Relaxed crystal structures

Li7Cr2O6F3 (C2/m), relaxed in r2SCAN+U:
{"group": "C2/m", "cell": {"a": 4.984, "b": 8.481, "c": 7.027, "beta": 90.69}, "sites": [["Li", "2a", 0, 0, 0], ["Li", "4i", 0.333, 0, 0.3355], ["Li", "8j", 0.1684, 0.1635, 0.6619], ["Cr", "4g", 0, 0.3287, 0], ["O", "4i", 0.357, 0, 0.8495], ["O", "8j", 0.1728, 0.1814, 0.1528], ["F", "2c", 0, 0, 0.5], ["F", "4h", 0, 0.3336, 0.5]]}

Li7Cr2O6F3 (C2/m), relaxed in r2SCAN:
{"group": "C2/m", "cell": {"a": 4.98, "b": 8.476, "c": 7.024, "beta": 90.68}, "sites": [["Li", "2a", 0, 0, 0], ["Li", "4i", 0.3331, 0, 0.3353], ["Li", "8j", 0.1686, 0.1635, 0.6621], ["Cr", "4g", 0, 0.3288, 0], ["O", "4i", 0.3572, 0, 0.8494], ["O", "8j", 0.1734, 0.1814, 0.1525], ["F", "2c", 0, 0, 0.5], ["F", "4h", 0, 0.3335, 0.5]]}

Li7Cr2O6F3 (P-1), relaxed in r2SCAN+U:
{"group": "P-1", "cell": {"a": 4.921, "b": 4.921, "c": 7.56, "alpha": 90.04, "beta": 108.83, "gamma": 119.15}, "sites": [["Li", "1a", 0, 0, 0], ["Li", "2i", 0.1055, 0.2193, 0.6633], ["Li", "2i", 0.2266, 0.4403, 0.3366], ["Li", "2i", 0.4438, 0.8808, 0.6621], ["Cr", "2i", 0.3289, 0.6713, 0.0001], ["O", "2i", 0.111, 0.6966, 0.153], ["O", "2i", 0.2527, 0.9403, 0.8471], ["O", "2i", 0.4579, 0.408, 0.1507], ["F", "1g", 0, 0.5, 0.5], ["F", "2i", 0.3287, 0.1642, 0.4946]]}

Li7Cr2O6F3 (C2/m), relaxed in r2SCAN+U:
{"group": "C2/m", "cell": {"a": 4.986, "b": 8.484, "c": 14.039, "beta": 90.74}, "sites": [["Li", "2a", 0, 0, 0], ["Li", "4g", 0, 0.3426, 0], ["O", "4i", 0.6877, 0, 0.0918], ["O", "8j", 0.1575, 0.1816, 0.092], ["Li", "4i", 0.3303, 0, 0.1687], ["Cr", "8j", 0.3308, 0.3285, 0.168], ["O", "4i", 0.9729, 0, 0.2433], ["O", "8j", 0.5035, 0.1814, 0.2447], ["Li", "4i", 0.6624, 0, 0.3363], ["Li", "8j", 0.1634, 0.1631, 0.337], ["F", "4i", 0.3324, 0, 0.4164], ["F", "8j", 0.3308, 0.3339, 0.4192], ["Li", "2c", 0, 0, 0.5], ["Li", "4h", 0, 0.3321, 0.5]]}
